Relaxed point defects in BaAl4Se7 (Pmn21)

Each is one defect in a periodic cell, named by the atoms that it adds and removes. Nearby atoms may have rearranged, and its site needn't be the most stable one. Unless it was free, the lattice is the bulk crystal's, which may come from another functional.

Al in place of one Se atom (Al33Ba8Se55, charge -3), loosely relaxed in r2SCAN:
96
Lattice="0 -13.1392 0 0 -6.5696 12.4945 -15.6039 0 0" pbc="T T T"
Ba -15.431 -12.308 0.037
Se -9.475 -8.638 0.038
Se -1.776 -8.557 0.049
Se -1.816 -2.059 0.031
Se -7.749 -12.195 0.111
Se -3.81 -12.018 0.067
Al -11.995 -11.805 0.119
Se -7.728 -5.673 0.094
Se -3.841 -5.438 0.071
Se -13.73 -2.272 0.104
Se -9.556 -2.197 0.089
Se -13.765 -8.593 0.184
Ba -15.443 -5.531 0.193
Se -11.706 -5.49 0.205
Al -1.856 -8.747 2.414
Al -13.712 -2.202 2.449
Al -1.847 -2.171 2.404
Al -3.875 -11.947 2.512
Al -3.87 -5.375 2.516
Al -11.865 -11.823 2.558
Al -13.755 -8.776 2.564
Al -11.719 -5.396 2.662
Se -1.808 -11.009 3.108
Se -1.797 -4.433 3.109
Se -3.916 -14.284 3.184
Se -15.587 -14.072 3.171
Ba -8.045 -14.054 3.164
Se -5.993 -11.169 3.175
Se -3.923 -7.711 3.187
Se -0.022 -7.473 3.21
Se -5.987 -4.593 3.155
Se -13.803 -4.453 3.224
Se -9.607 -4.547 3.213
Se -11.72 -14.209 3.3
Se -9.687 -11.08 3.311
Se -11.666 -7.734 3.293
Ba -7.92 -7.585 3.29
Se -13.865 -10.92 3.506
Al -5.933 -10.982 5.545
Al -5.961 -4.411 5.523
Al -3.922 -14.352 5.63
Al -3.912 -7.769 5.634
Al -9.766 -4.447 5.604
Al -11.668 -14.343 5.716
Al -9.659 -10.954 5.658
Al -11.643 -7.681 5.767
Se -6.001 -15.28 6.206
Se -5.985 -8.71 6.207
Se -9.594 -15.292 6.263
Se -1.804 -15.116 6.292
Se -3.861 -12.015 6.314
Se -1.787 -8.534 6.294
Se -7.818 -5.631 6.317
Se -3.89 -5.435 6.305
Se -13.799 -15.077 6.361
Se -7.779 -12.208 6.372
Ba -15.531 -12.083 6.426
Se -9.585 -8.696 6.355
Se -13.727 -8.607 6.402
Ba -15.298 -5.586 6.386
Se -11.745 -5.436 6.42
Se -11.7 -12.028 6.468
Al -13.769 -15.303 8.731
Al -1.867 -15.312 8.658
Al -1.856 -8.719 8.659
Al -3.912 -5.364 8.745
Al -3.879 -11.941 8.759
Al -13.647 -8.709 8.772
Al -11.734 -11.969 8.904
Se -13.979 -17.571 9.241
Se -1.84 -17.579 9.333
Se -1.801 -10.994 9.325
Se -6.015 -17.715 9.426
Se -3.927 -14.275 9.442
Se -5.984 -11.163 9.42
Se -13.805 -10.999 9.443
Se -3.923 -7.702 9.431
Se -9.694 -17.598 9.47
Se -0.034 -14.038 9.458
Se -9.628 -11.172 9.538
Se -15.589 -7.526 9.476
Se -11.708 -14.301 9.585
Ba -7.911 -14.232 9.61
Se -11.651 -7.664 9.563
Ba -8.133 -7.399 9.635
Al -11.892 -18.374 10.152
Al -5.899 -17.573 11.8
Al -5.91 -10.965 11.783
Al -9.74 -17.572 11.915
Al -3.884 -14.342 11.888
Al -9.637 -11.001 11.916
Al -3.908 -7.779 11.875
Al -11.619 -14.406 12.054
Al -11.653 -7.643 12.085
Se -5.943 -15.299 12.479
Se -5.987 -8.697 12.451

Al in place of one Se atom (Al33Ba8Se55, charge +2, atomic moments summing to 0.4 μB), relaxed in r2SCAN:
96
Lattice="0 -13.1392 0 0 -6.5696 12.4945 -15.6039 0 0" pbc="T T T"
Se -9.592 -2.1 0.001
Se -7.8 -12.18 0.127
Se -11.762 -12.036 0.142
Se -3.839 -12.03 0.142
Se -9.634 -8.698 0.068
Se -5.969 -8.695 0.064
Se -7.801 -5.62 0.098
Se -11.732 -5.373 0.128
Se -3.872 -5.366 0.125
Se -13.797 -2.055 0.104
Se -1.807 -2.051 0.102
Ba -15.601 -12.178 0.196
Se -13.868 -8.409 0.233
Se -1.738 -8.398 0.23
Al -13.565 -8.793 2.533
Al -2.045 -8.78 2.529
Al -13.751 -2.283 2.486
Al -1.855 -2.28 2.483
Al -11.714 -12.044 2.584
Al -3.886 -12.036 2.585
Al -11.715 -5.351 2.566
Al -3.894 -5.342 2.563
Se -13.81 -11.081 3.14
Se -1.791 -11.067 3.14
Se -13.866 -4.581 3.14
Se -1.742 -4.577 3.138
Se -9.639 -11.181 3.227
Se -5.963 -11.173 3.226
Se -11.531 -7.699 3.244
Se -4.08 -7.691 3.241
Se -9.628 -4.515 3.237
Se -5.981 -4.505 3.236
Se -11.691 -14.377 3.277
Se -3.912 -14.368 3.277
Se -0.001 -14.164 3.252
Ba -7.797 -14.147 3.313
Ba -7.803 -7.502 3.258
Al -0.004 -8.384 4.284
Al -9.684 -11.003 5.593
Al -5.918 -10.999 5.593
Al -9.663 -4.398 5.614
Al -5.944 -4.394 5.614
Al -11.657 -14.384 5.721
Al -3.944 -14.378 5.722
Al -11.627 -7.724 5.654
Al -3.98 -7.716 5.652
Se -13.845 -8.505 6.211
Se -1.757 -8.486 6.209
Se -9.585 -15.283 6.33
Se -6.016 -15.279 6.331
Se -9.64 -8.745 6.327
Se -5.964 -8.741 6.327
Se -7.802 -5.668 6.35
Se -13.764 -15.203 6.414
Se -1.837 -15.198 6.413
Ba -15.597 -12.377 6.427
Se -7.8 -12.216 6.36
Se -11.761 -12.043 6.378
Se -3.839 -12.037 6.376
Se -11.756 -5.422 6.391
Se -3.85 -5.414 6.389
Ba -15.601 -5.036 6.639
Al -13.779 -8.692 8.686
Al -1.821 -8.688 8.686
Al -13.705 -15.285 8.8
Al -1.897 -15.283 8.798
Al -11.708 -11.926 8.819
Al -3.893 -11.922 8.816
Al -11.731 -5.357 8.844
Al -3.872 -5.354 8.841
Se -13.835 -10.974 9.269
Se -1.765 -10.971 9.264
Se -15.601 -7.406 9.413
Se -9.633 -17.692 9.491
Se -5.97 -17.692 9.49
Se -13.785 -17.539 9.507
Se -1.817 -17.537 9.505
Se 0.001 -14.056 9.511
Se -9.621 -11.09 9.454
Se -5.982 -11.088 9.452
Se -11.704 -7.713 9.46
Se -3.897 -7.711 9.458
Se -11.671 -14.239 9.571
Se -3.932 -14.235 9.568
Ba -7.8 -14.085 9.572
Ba -7.802 -7.506 9.574
Al -9.659 -10.94 11.826
Al -5.946 -10.937 11.825
Al -9.687 -17.534 11.866
Al -5.915 -17.532 11.865
Al -11.691 -7.795 11.929
Al -3.912 -7.79 11.927
Al -11.704 -14.291 12.021
Al -3.902 -14.283 12.017
Ba -15.601 -11.838 12.306
Se -6.01 -8.665 12.493

Al in place of one Se atom (Al33Ba8Se55, charge +4, atomic moments summing to 0.4 μB), relaxed in r2SCAN:
96
Lattice="0 -13.1392 0 0 -6.5696 12.4945 -15.6039 0 0" pbc="T T T"
Se -13.809 -8.306 0.008
Se -7.877 -5.742 0.048
Se -6.124 -8.746 0.05
Se -1.903 -8.669 0.109
Ba -0.423 -5.427 0.127
Se -11.719 -5.204 0.108
Se -6.063 -2.217 0.09
Se -13.787 -1.604 0.133
Se -7.793 -12.251 0.197
Se -3.926 -12.11 0.202
Se -10.189 -9.018 0.23
Se -3.927 -5.517 0.196
Se -1.856 -2.117 0.169
Se -13.382 -11.029 2.075
Al -13.699 -8.575 2.409
Al -1.938 -8.807 2.472
Al -13.766 -2.112 2.48
Al -3.907 -5.387 2.641
Al -11.733 -5.273 2.589
Al -1.865 -2.173 2.562
Al -3.849 -11.968 2.653
Se -13.871 -4.409 3.033
Se -9.554 -11.161 3.196
Se -1.745 -11.045 3.179
Se -11.661 -7.628 3.238
Se -0.034 -7.56 3.189
Se -1.811 -4.464 3.198
Se -11.651 -14.389 3.341
Se -3.934 -14.3 3.328
Se -15.602 -14.031 3.292
Se -5.938 -11.115 3.27
Se -3.956 -7.721 3.31
Se -9.634 -4.529 3.293
Se -5.987 -4.529 3.282
Ba -7.632 -14.214 3.387
Ba -7.667 -7.508 3.443
Al -11.667 -12.021 3.489
Al -9.532 -10.953 5.57
Al -5.87 -10.992 5.632
Al -11.692 -7.771 5.701
Al -9.672 -4.435 5.673
Al -5.912 -4.432 5.661
Al -11.662 -14.537 5.79
Al -3.904 -14.384 5.772
Al -3.931 -7.825 5.758
Ba -0.213 -5.671 6.109
Se -11.724 -12.063 6.152
Se -13.797 -8.671 6.184
Se -5.987 -15.306 6.347
Se -9.596 -8.697 6.254
Se -6.009 -8.741 6.349
Se -1.839 -8.702 6.345
Se -9.549 -15.317 6.389
Se -1.818 -15.25 6.402
Se -7.746 -12.251 6.367
Se -3.824 -12.051 6.448
Se -7.788 -5.683 6.393
Se -3.848 -5.493 6.437
Se -13.748 -15.364 6.53
Se -11.792 -5.447 6.482
Ba -0.21 -12.266 6.571
Al -13.786 -8.746 8.557
Al -1.837 -8.735 8.719
Al -1.87 -15.353 8.772
Al -11.729 -11.782 8.751
Al -13.674 -15.263 8.891
Al -3.847 -11.935 8.896
Al -11.569 -5.451 8.909
Al -3.817 -5.397 8.888
Ba -7.555 -14.113 9.292
Se -13.835 -10.989 9.321
Se -9.433 -17.793 9.398
Se -1.708 -17.616 9.413
Se -11.568 -14.13 9.41
Se -9.592 -11.048 9.352
Se -11.651 -7.818 9.365
Ba -7.566 -7.673 9.422
Se -15.559 -7.427 9.362
Se -5.918 -17.701 9.504
Se -3.923 -14.277 9.547
Se -5.953 -11.099 9.498
Se -1.765 -10.995 9.476
Se -0.003 -14.095 9.558
Se -3.893 -7.729 9.564
Se -13.312 -17.43 10.153
Al -9.598 -17.744 11.716
Al -9.6 -10.933 11.743
Al -11.7 -8.201 11.711
Al -11.714 -13.976 11.79
Al -5.943 -17.569 11.868
Al -5.971 -11.045 11.874
Al -4.021 -14.415 11.993
Al -3.978 -7.878 12.01
Al -12.272 -16.893 12.423
Ba -0.524 -18.748 12.485
Se -9.581 -8.653 12.475

Al in place of one Se atom (Al33Ba8Se55, charge -2, atomic moments summing to 0.3 μB), loosely relaxed in r2SCAN:
96
Lattice="0 -13.1392 0 0 -6.5696 12.4945 -15.6039 0 0" pbc="T T T"
Se -9.437 -8.569 0.002
Se -1.775 -8.543 0.04
Se -1.856 -2.041 0.039
Ba -15.491 -12.339 0.132
Se -7.809 -12.155 0.084
Se -3.855 -11.989 0.077
Al -11.919 -11.803 0.109
Se -7.782 -5.579 0.103
Se -3.864 -5.409 0.08
Se -13.834 -2.287 0.121
Se -9.683 -2.11 0.098
Se -13.64 -8.805 0.175
Ba -15.455 -5.599 0.192
Se -11.762 -5.48 0.208
Al -1.848 -8.746 2.403
Al -1.878 -2.182 2.411
Al -3.891 -11.948 2.522
Al -3.872 -5.383 2.524
Al -13.738 -2.216 2.481
Al -11.836 -11.881 2.588
Al -13.713 -8.81 2.564
Al -11.733 -5.407 2.67
Se -1.807 -11.014 3.088
Se -1.791 -4.446 3.095
Se -3.938 -14.287 3.201
Ba -8.008 -14.065 3.234
Se -0.009 -14.094 3.197
Se -6.009 -11.164 3.179
Se -3.913 -7.721 3.198
Se -15.583 -7.49 3.161
Se -5.986 -4.59 3.164
Se -13.809 -4.464 3.242
Se -9.632 -4.549 3.231
Se -11.722 -14.255 3.306
Se -9.687 -11.097 3.308
Se -11.64 -7.744 3.302
Ba -7.888 -7.564 3.314
Se -13.871 -10.983 3.435
Al -5.939 -10.972 5.549
Al -5.956 -4.408 5.535
Al -3.926 -14.342 5.647
Al -3.904 -7.761 5.644
Al -9.768 -4.445 5.62
Al -11.682 -14.373 5.73
Al -9.677 -10.961 5.657
Al -11.641 -7.706 5.767
Se -6.011 -15.272 6.207
Se -5.987 -8.699 6.208
Se -9.59 -15.285 6.252
Se -1.803 -15.11 6.3
Se -3.873 -12.003 6.324
Se -1.774 -8.524 6.289
Se -7.818 -5.64 6.31
Se -3.884 -5.422 6.311
Se -13.789 -15.167 6.403
Se -7.791 -12.205 6.372
Ba -15.519 -12.127 6.416
Se -9.581 -8.708 6.357
Se -13.738 -8.637 6.359
Ba -15.274 -5.58 6.425
Se -11.721 -12.046 6.463
Se -11.742 -5.463 6.452
Al -1.858 -15.3 8.668
Al -13.68 -8.727 8.721
Al -1.856 -8.717 8.654
Al -3.885 -5.361 8.749
Al -13.735 -15.327 8.781
Al -3.87 -11.927 8.768
Al -11.736 -11.958 8.894
Se -1.803 -17.572 9.322
Se -1.785 -10.991 9.323
Se -5.991 -17.7 9.421
Se -13.897 -17.587 9.418
Se -9.634 -17.597 9.405
Se -5.977 -11.127 9.424
Se -13.813 -11 9.418
Se -3.922 -7.696 9.441
Se -3.922 -14.262 9.452
Se -0.003 -14.058 9.485
Se -9.643 -11.123 9.535
Se -11.636 -7.737 9.52
Se -15.581 -7.512 9.454
Se -11.683 -14.287 9.585
Ba -7.833 -14.097 9.573
Ba -8.032 -7.426 9.594
Al -11.757 -5.325 10.024
Al -5.932 -17.534 11.794
Al -9.696 -17.434 11.819
Al -5.928 -10.928 11.793
Al -3.89 -14.316 11.896
Al -9.702 -10.929 11.911
Al -3.945 -7.748 11.886
Al -11.597 -14.376 12.042
Al -11.821 -7.706 11.991
Se -6.04 -8.655 12.44
Se -5.958 -15.259 12.48

Al in place of one Ba atom (Al33Ba7Se56, charge +1), loosely relaxed in r2SCAN:
96
Lattice="0 -13.1392 0 0 -6.5696 12.4945 -15.6039 0 0" pbc="T T T"
Se -7.803 -12.161 0.077
Se -11.7 -11.813 0.076
Se -3.905 -11.817 0.078
Ba -0.002 -5.772 0.054
Se -7.802 -5.485 0.112
Se -11.733 -5.407 0.097
Se -3.872 -5.408 0.1
Se -9.74 -2.054 0.092
Se -5.867 -2.054 0.092
Se -13.971 -1.406 0.349
Se -1.634 -1.409 0.348
Al -15.6 -12.828 1.748
Al -13.776 -8.827 2.312
Al -1.826 -8.828 2.313
Al -11.689 -12.029 2.478
Al -3.91 -12.034 2.48
Al -11.726 -5.459 2.534
Al -3.875 -5.462 2.536
Al -13.634 -2.247 2.56
Al -1.967 -2.249 2.559
Se -13.909 -11.216 2.945
Se -1.691 -11.216 2.945
Se -13.83 -4.522 3.053
Se -1.77 -4.523 3.053
Se -9.666 -11.128 3.225
Se -5.932 -11.131 3.226
Se -11.731 -7.817 3.206
Se -3.872 -7.819 3.21
Se 0.001 -7.646 3.198
Se -9.646 -4.632 3.216
Se -5.954 -4.633 3.218
Se -11.611 -14.318 3.297
Se -3.991 -14.322 3.299
Ba -7.801 -14.125 3.328
Ba -7.801 -7.566 3.274
Se 0.001 -14.34 3.581
Al -9.679 -10.969 5.602
Al -5.92 -10.97 5.603
Al -9.68 -4.438 5.588
Al -5.92 -4.439 5.59
Al -11.692 -7.812 5.668
Al -3.911 -7.815 5.672
Al -3.963 -14.352 5.758
Al -11.638 -14.347 5.756
Se -9.567 -15.308 6.28
Se -6.035 -15.309 6.282
Se -7.8 -12.216 6.339
Se -9.597 -8.699 6.254
Se -6.005 -8.701 6.256
Se -1.817 -8.651 6.329
Se -13.786 -8.647 6.327
Se -7.8 -5.67 6.34
Se -11.756 -5.474 6.343
Se -3.846 -5.478 6.346
Se -13.749 -15.166 6.357
Se -1.853 -15.173 6.359
Se -11.749 -12.002 6.376
Se -3.851 -12.007 6.379
Ba -0.003 -5.627 6.608
Ba -0.003 -12.154 6.681
Al -13.711 -15.345 8.726
Al -1.892 -15.349 8.73
Al -1.844 -8.75 8.708
Al -13.76 -8.748 8.705
Al -11.723 -11.909 8.828
Al -3.879 -11.913 8.831
Al -3.86 -5.35 8.799
Al -11.742 -5.347 8.795
Se -9.628 -17.66 9.422
Se -5.975 -17.664 9.424
Se -13.809 -17.588 9.406
Se -1.794 -17.591 9.411
Se -11.648 -14.25 9.462
Se -3.955 -14.254 9.465
Se 0 -14.09 9.453
Se -13.795 -10.994 9.471
Se -9.633 -11.045 9.453
Se -5.97 -11.049 9.454
Se -1.807 -10.997 9.474
Se -11.716 -7.682 9.524
Se -3.888 -7.685 9.526
Ba -7.804 -7.454 9.531
Se 0 -7.53 9.499
Ba -7.803 -14.021 9.551
Al -9.621 -17.45 11.794
Al -5.984 -17.451 11.795
Al -9.694 -10.872 11.823
Al -5.91 -10.873 11.823
Al -11.642 -14.302 11.901
Al -3.964 -14.304 11.904
Al -11.74 -7.546 11.948
Al -3.866 -7.55 11.95
Se -13.741 -15.176 12.474
Se -9.544 -15.18 12.485
Se -6.062 -15.18 12.487
Se -1.864 -15.177 12.475
